Relaxed structures from a DFT study of interstitial Cl in amorphous In-Ga-Zn oxide (In:Ga:Zn = 2:2:1)

They can include metastable forms and reference structures, such as a clean host or a free molecule. Learned potentials proposed many of the starting structures, and made any amorphous part.

A periodic cell (ClGa28In28O98Zn14, charge -1), relaxed in r2SCAN:
169
Lattice="12.8371 0 0 0 12.8371 0 0 0 12.8371" pbc="T T T"
O 6.925 9.36 0.152
O 0.189 0.14 0.516
Ga 7.695 0.599 0.48
O 9.095 1.734 0.54
O 4.732 11.438 0.476
In 5.679 3.585 0.573
O 2.531 4.998 0.556
O 6.584 6.456 0.638
Ga 11.199 8.791 0.638
Ga 11.531 11.905 0.574
O 6.043 1.455 0.656
Ga 1.329 10.026 0.823
Ga 2.519 3.169 1.038
In 1.046 6.442 0.984
O 9.325 4.986 1.111
O 2.008 8.399 1.228
O 9.477 8.836 1.225
In 8.363 10.613 1.167
O 12.327 10.236 1.266
O 3.14 0.974 1.432
O 12.445 4.697 1.379
O 11.957 7.396 1.58
In 5.672 8.04 1.745
Ga 7.723 5.589 1.798
Zn 10.884 5.812 1.836
O 10.239 11.982 1.843
O 2.161 11.333 1.858
Ga 1.387 0.44 1.95
O 7.44 12.329 1.968
In 9.298 3.003 2.121
O 7.085 3.85 2.093
Ga 3.972 11.12 2.13
O 4.212 3.495 2.243
O 1.368 2.449 2.364
O 11.244 2.36 2.496
Ga 12.712 3.427 2.758
O 4.294 6.73 2.79
O 7.312 9.438 2.786
O 4.451 9.467 2.837
In 4.524 1.409 2.942
O 1.226 6.573 3.115
O 7.614 6.768 3.156
In 2.703 8.132 3.214
Zn 12.368 10.708 3.244
In 9.052 8.272 3.31
O 0.221 12.757 3.281
In 10.864 0.463 3.359
Ga 4.165 5.011 3.392
O 4.828 12.072 3.474
Ga 7.47 0.188 3.678
O 8.947 1.312 3.685
O 10.886 9.257 3.665
O 10.451 6.428 3.76
In 12.315 7.665 3.831
O 6.336 1.707 3.873
O 8.813 4.044 3.922
O 0.841 9.393 3.884
Ga 6.955 3.506 4.059
In 6.109 10.14 4.311
O 12.545 4.209 4.424
O 5.731 4.828 4.381
O 3.287 1.183 4.552
O 2.824 4.623 4.566
O 11.303 11.672 4.693
Zn 1.185 5.54 4.823
Zn 6.574 6.496 4.796
O 7.5 11.628 4.868
Ga 9.788 5.244 5.022
O 5.919 8.172 5.287
O 2.809 8.404 5.307
In 0.373 0.034 5.409
O 11.148 1.367 5.445
Zn 9.191 2.308 5.439
Ga 10.484 10.092 5.35
O 9.037 8.797 5.468
In 3.968 12.29 5.534
In 2.721 2.88 5.643
O 0.816 2.043 5.69
O 0.347 7.027 5.653
Ga 1.319 9.573 5.695
O 1.867 11.428 5.768
O 7.351 3.085 5.903
Ga 12.106 3.051 5.877
O 8.177 5.958 6.015
O 4.765 10.452 5.984
O 10.338 3.854 6.123
Ga 4.392 8.63 6.146
O 12.023 9.453 6.278
O 4.662 2.983 6.569
O 5.774 0.128 6.696
Ga 6.119 1.89 6.703
Ga 9.091 7.478 6.714
Ga 10.529 0.149 6.784
O 8.683 0.849 6.771
O 10.656 6.476 6.838
O 9.751 11.201 6.797
In 7.614 11.798 7.047
Cl 2.75 0.843 7.33
O 12.352 12.287 7.341
O 2.449 4.037 7.548
In 7.406 4.515 7.487
In 12.392 7.637 7.452
O 1.504 9.524 7.593
O 12.482 3.715 7.651
O 4.195 8.21 7.95
Zn 11.334 10.479 7.879
Ga 4.228 4.008 8.044
O 6.685 10.122 8.011
Zn 1.497 11.48 7.998
O 5.573 5.298 8.107
In 10.777 4.754 8.185
O 10.765 1.254 8.327
O 6.756 2.502 8.389
O 8.753 7.789 8.452
Ga 1.128 3.431 8.704
O 8.972 3.992 8.726
O 1.209 7.008 8.675
Ga 2.422 8.342 8.664
In 8.768 1.659 8.787
In 4.752 10.132 8.933
O 11.669 8.909 9.029
O 3.322 11.644 9.004
Ga 7.597 9.04 9.154
Ga 11.866 0.135 9.321
Zn 5.096 6.728 9.333
O 8.178 12.272 9.264
O 10.779 11.434 9.524
In 3.446 1.024 9.645
O 1.42 1.835 9.584
O 11.567 6.168 9.555
O 4.189 3.167 9.709
O 0.55 11.867 9.781
O 6.318 8.025 10.059
O 1.089 4.525 10.205
Ga 0.476 6.267 10.213
In 10.22 7.748 10.181
O 3.089 9.153 10.172
In 6.304 2.752 10.431
O 8.76 9.528 10.507
Zn 6.739 12.364 10.522
O 3.778 6.183 10.578
O 5.341 0.865 10.666
In 12.219 10.2 10.74
O 5.605 10.803 10.682
Zn 2.374 11.083 10.676
Ga 9.283 11.344 10.678
O 8.235 1.817 10.761
O 11.603 0.975 10.991
In 2.906 4.454 11.307
O 8.919 6.556 11.296
O 2.69 0.122 11.42
In 0.785 1.063 11.507
Zn 10.014 1.948 11.626
O 10.644 3.78 11.636
O 1.21 6.924 11.74
Zn 3.073 7.728 11.656
O 11.487 8.452 11.718
O 6.905 4.166 11.806
Zn 8.959 4.697 11.826
In 7.304 7.629 11.875
O 1.143 10.282 11.886
O 10.675 11.082 12.04
O 8.036 11.997 12.133
Ga 5.329 10.019 12.276
O 3.916 2.912 12.438
O 1.169 2.869 12.458
Zn 12.309 3.745 12.455
In 4.354 0.577 12.582
O 4.513 8.454 12.731

A periodic cell (ClGa28In28O98Zn14, charge -1), relaxed in HSE06:
169
Lattice="12.8371 0 0 0 12.8371 0 0 0 12.8371" pbc="T T T"
O 6.903 9.4 0.154
O 0.185 0.137 0.507
Ga 7.692 0.584 0.48
O 9.074 1.734 0.545
O 2.51 5.003 0.543
O 4.707 11.449 0.469
O 6.042 1.435 0.623
In 5.678 3.536 0.583
Ga 11.191 8.788 0.639
Ga 11.529 11.901 0.57
O 6.652 6.55 0.651
Ga 1.317 10.02 0.813
Ga 2.501 3.184 1.027
In 1.038 6.451 0.982
O 9.322 4.979 1.131
O 1.989 8.4 1.238
O 9.47 8.856 1.228
In 8.344 10.61 1.185
O 12.318 10.232 1.26
O 12.451 4.695 1.398
O 3.146 0.942 1.451
O 11.949 7.394 1.575
In 5.614 8.058 1.697
Ga 7.722 5.604 1.8
O 2.143 11.324 1.847
O 10.247 11.991 1.841
Ga 1.377 0.431 1.939
Zn 10.889 5.803 1.86
O 7.442 12.321 1.97
In 9.29 2.994 2.116
O 7.066 3.876 2.087
Ga 3.952 11.136 2.124
O 4.204 3.496 2.244
O 1.366 2.438 2.34
O 11.231 2.361 2.507
Ga 12.713 3.409 2.757
O 4.29 6.728 2.773
O 7.303 9.407 2.786
O 4.442 9.477 2.816
In 4.493 1.417 2.961
O 1.225 6.583 3.108
O 7.717 6.711 3.213
In 2.7 8.129 3.206
Zn 12.363 10.707 3.239
In 9.055 8.276 3.314
O 0.222 12.769 3.286
In 10.861 0.461 3.359
Ga 4.169 5.01 3.397
O 4.799 12.081 3.47
Ga 7.462 0.188 3.676
O 8.947 1.292 3.688
O 10.887 9.238 3.665
O 6.332 1.711 3.826
O 10.489 6.404 3.779
In 12.322 7.668 3.834
O 8.802 4.001 3.918
O 0.839 9.397 3.887
Ga 6.94 3.502 4.052
In 6.098 10.131 4.29
O 12.592 4.169 4.427
O 5.736 4.838 4.377
O 3.31 1.203 4.592
O 2.836 4.617 4.576
O 11.299 11.667 4.676
Zn 1.187 5.538 4.807
Zn 6.595 6.504 4.794
O 7.466 11.626 4.862
Ga 9.756 5.223 4.988
O 5.913 8.174 5.276
O 2.826 8.422 5.285
Ga 10.489 10.09 5.346
In 0.366 0.034 5.409
O 11.151 1.363 5.45
Zn 9.193 2.306 5.437
O 9.059 8.782 5.468
In 3.982 12.299 5.537
O 0.355 7.034 5.642
O 0.828 2.024 5.729
In 2.72 2.887 5.669
Ga 1.346 9.59 5.676
O 1.871 11.446 5.767
Ga 12.118 3.041 5.883
O 7.338 3.08 5.9
O 4.766 10.458 5.949
O 8.207 5.948 6.032
O 10.359 3.87 6.097
Ga 4.399 8.643 6.141
O 12.014 9.46 6.278
O 4.664 2.985 6.588
O 5.786 0.135 6.691
Ga 6.117 1.894 6.723
Ga 9.123 7.472 6.721
Ga 10.529 0.146 6.786
O 8.681 0.848 6.777
O 9.742 11.208 6.779
O 10.691 6.506 6.902
In 7.611 11.798 7.039
Cl 2.78 0.839 7.345
O 12.343 12.281 7.325
In 12.418 7.667 7.433
In 7.415 4.502 7.484
O 2.461 4.032 7.561
O 1.506 9.516 7.567
O 12.48 3.702 7.661
O 4.197 8.232 7.941
Zn 11.324 10.476 7.876
O 6.674 10.136 8.024
Zn 1.496 11.481 7.983
Ga 4.239 4.006 8.061
O 5.596 5.286 8.127
In 10.794 4.769 8.172
O 10.756 1.228 8.336
O 6.763 2.507 8.398
O 8.763 7.816 8.447
Ga 2.425 8.345 8.646
Ga 1.134 3.428 8.706
O 8.997 3.98 8.678
O 1.199 7.025 8.676
In 8.772 1.656 8.779
In 4.741 10.137 8.941
O 11.677 8.898 9.031
O 3.317 11.639 9.002
Ga 7.592 9.043 9.151
Ga 11.851 0.112 9.329
O 8.176 12.262 9.267
Zn 5.136 6.713 9.37
O 10.766 11.415 9.522
O 1.429 1.838 9.588
O 11.566 6.127 9.605
In 3.441 1.032 9.654
O 4.199 3.167 9.722
O 0.533 11.839 9.76
O 6.347 8.018 10.084
O 1.131 4.534 10.193
Ga 0.482 6.261 10.209
In 10.239 7.729 10.161
O 3.079 9.155 10.154
In 6.311 2.738 10.437
O 8.743 9.516 10.523
Zn 6.736 12.366 10.522
O 3.784 6.18 10.583
O 5.328 0.867 10.67
O 8.237 1.816 10.74
In 12.205 10.192 10.739
O 5.599 10.804 10.675
Zn 2.346 11.093 10.666
Ga 9.274 11.331 10.679
O 11.612 0.973 10.983
In 2.92 4.462 11.31
O 8.934 6.569 11.295
O 2.676 0.135 11.416
In 0.779 1.081 11.506
Zn 10.008 1.942 11.626
Zn 3.063 7.732 11.633
O 10.627 3.767 11.671
O 1.198 6.923 11.741
O 11.456 8.467 11.715
O 6.877 4.144 11.822
Zn 8.963 4.718 11.851
In 7.391 7.715 11.886
O 1.127 10.273 11.878
O 10.683 11.102 12.025
O 8.037 11.994 12.134
Ga 5.311 10.041 12.269
O 1.149 2.87 12.458
O 3.896 2.913 12.455
Zn 12.293 3.751 12.483
In 4.333 0.58 12.585
O 4.478 8.492 12.729

A periodic cell (Ga28In28O98Zn14), relaxed in r2SCAN:
168
Lattice="12.8371 0 0 0 12.8371 0 0 0 12.8371" pbc="T T T"
O 6.192 1.484 0.249
O 6.74 9.451 0.215
O 4.624 11.412 0.289
O 0.294 0.054 0.401
Ga 7.819 0.629 0.353
O 9.216 1.75 0.577
O 2.568 4.98 0.604
Ga 11.177 8.743 0.615
Ga 11.561 11.923 0.56
In 5.707 3.5 0.669
O 6.7 6.613 0.654
Ga 1.291 10.004 0.893
In 1.043 6.385 1.026
O 9.385 8.796 1.039
Ga 2.572 3.138 1.092
O 9.311 4.953 1.193
O 1.997 8.352 1.226
In 8.297 10.659 1.207
O 12.305 10.21 1.252
O 12.496 4.647 1.402
In 5.309 7.952 1.426
O 3.225 0.834 1.454
O 11.947 7.359 1.572
Ga 7.708 5.636 1.834
O 10.259 11.986 1.815
Ga 1.417 0.364 1.885
Zn 10.907 5.748 1.868
O 2.159 11.283 1.869
O 7.427 12.442 1.891
Ga 4.006 11.134 2.02
In 9.258 2.987 2.211
O 7.053 3.911 2.171
O 1.396 2.357 2.328
O 4.183 3.406 2.352
O 11.229 2.362 2.55
O 4.194 6.646 2.723
O 4.451 9.425 2.698
Ga 12.745 3.351 2.763
O 7.503 9.62 2.887
In 4.375 1.29 3.138
O 1.236 6.521 3.157
Zn 12.379 10.68 3.233
O 7.772 6.691 3.285
In 2.682 8.116 3.252
In 9.042 8.294 3.318
O 0.25 12.77 3.252
In 10.867 0.44 3.362
O 4.812 11.995 3.445
Ga 4.125 4.957 3.451
Ga 7.446 0.205 3.636
O 10.901 9.189 3.623
O 8.96 1.28 3.739
O 6.299 1.71 3.742
O 10.532 6.304 3.792
In 12.316 7.598 3.882
O 0.855 9.365 3.88
Ga 6.842 3.48 4.131
O 8.719 3.932 4.091
In 6.051 10.21 4.249
O 12.725 4.025 4.473
O 5.681 4.86 4.456
O 11.342 11.62 4.644
O 2.877 4.51 4.715
Zn 6.594 6.519 4.814
O 3.354 1.137 4.899
Zn 1.231 5.459 4.872
O 7.43 11.696 4.878
Ga 9.758 5.222 5.075
O 5.893 8.219 5.183
O 2.83 8.439 5.317
Ga 10.526 10.062 5.329
In 0.423 0.091 5.385
O 11.327 1.307 5.434
Zn 9.099 2.34 5.472
O 9.094 8.786 5.503
O 0.38 6.95 5.68
Ga 1.33 9.62 5.687
O 1.87 11.493 5.793
Ga 12.189 2.991 5.947
In 2.819 2.873 5.981
O 7.019 3.019 6.013
In 3.931 12.339 6.046
O 0.96 1.965 6.143
O 10.377 3.79 6.115
O 8.165 5.94 6.081
O 4.77 10.449 6.138
Ga 4.425 8.606 6.152
O 12.072 9.425 6.248
Ga 10.588 0.192 6.789
O 8.764 0.904 6.782
O 10.656 6.466 6.821
Ga 9.093 7.474 6.758
O 9.835 11.239 6.762
O 5.897 0.005 6.956
Ga 6.014 1.805 7.048
In 7.743 11.771 7.033
O 4.219 2.09 7.369
O 12.416 12.27 7.392
In 12.433 7.605 7.458
O 12.529 3.819 7.637
In 7.358 4.497 7.555
O 1.537 9.566 7.561
O 2.534 4.196 7.674
Zn 11.376 10.471 7.854
O 4.281 8.275 7.98
O 6.814 10.091 7.998
Zn 1.441 11.511 7.969
O 5.612 5.417 8.134
In 10.78 4.759 8.157
O 3.388 12.089 8.223
O 10.843 1.292 8.317
O 8.791 7.801 8.504
O 6.822 2.539 8.553
Ga 2.506 8.43 8.628
In 4.781 10.433 8.579
Ga 1.14 3.438 8.676
O 9.001 3.987 8.714
Ga 4.035 4.596 8.671
O 1.287 7.103 8.71
In 8.844 1.686 8.827
O 11.712 8.916 9.006
Ga 7.613 9.038 9.241
Ga 11.916 0.131 9.3
In 3.593 1.211 9.268
O 1.512 1.761 9.326
O 8.278 12.281 9.257
O 11.663 6.189 9.461
Zn 5.249 6.919 9.493
O 10.84 11.436 9.504
O 0.624 11.806 9.842
O 4.202 3.257 9.956
O 3.692 5.91 10.018
O 3.116 9.542 9.974
In 10.307 7.714 10.147
O 1.077 4.467 10.228
Ga 0.555 6.235 10.164
O 6.483 8.047 10.313
Zn 6.78 12.374 10.439
O 5.362 0.853 10.499
O 5.564 10.861 10.465
In 6.381 2.704 10.607
O 8.818 9.522 10.593
In 12.272 10.176 10.728
Zn 2.373 11.183 10.721
Ga 9.349 11.356 10.676
O 8.354 1.79 10.822
O 11.73 1.048 10.932
O 2.799 0.16 11.167
In 0.916 1.092 11.383
In 2.886 4.448 11.398
O 9.104 6.573 11.4
Zn 10.133 1.998 11.652
O 10.7 3.84 11.652
O 1.278 6.834 11.731
O 11.565 8.442 11.703
Zn 2.547 8.306 11.793
O 6.954 4.18 11.924
Zn 8.977 4.707 11.918
O 1.302 10.011 11.891
Ga 5.278 10.018 12.036
O 10.777 11.115 11.992
In 7.751 7.902 12.097
O 8.092 11.955 12.093
O 1.245 2.859 12.423
Zn 12.373 3.735 12.434
In 4.381 0.601 12.462
O 4.321 8.507 12.458
O 3.928 2.871 12.566
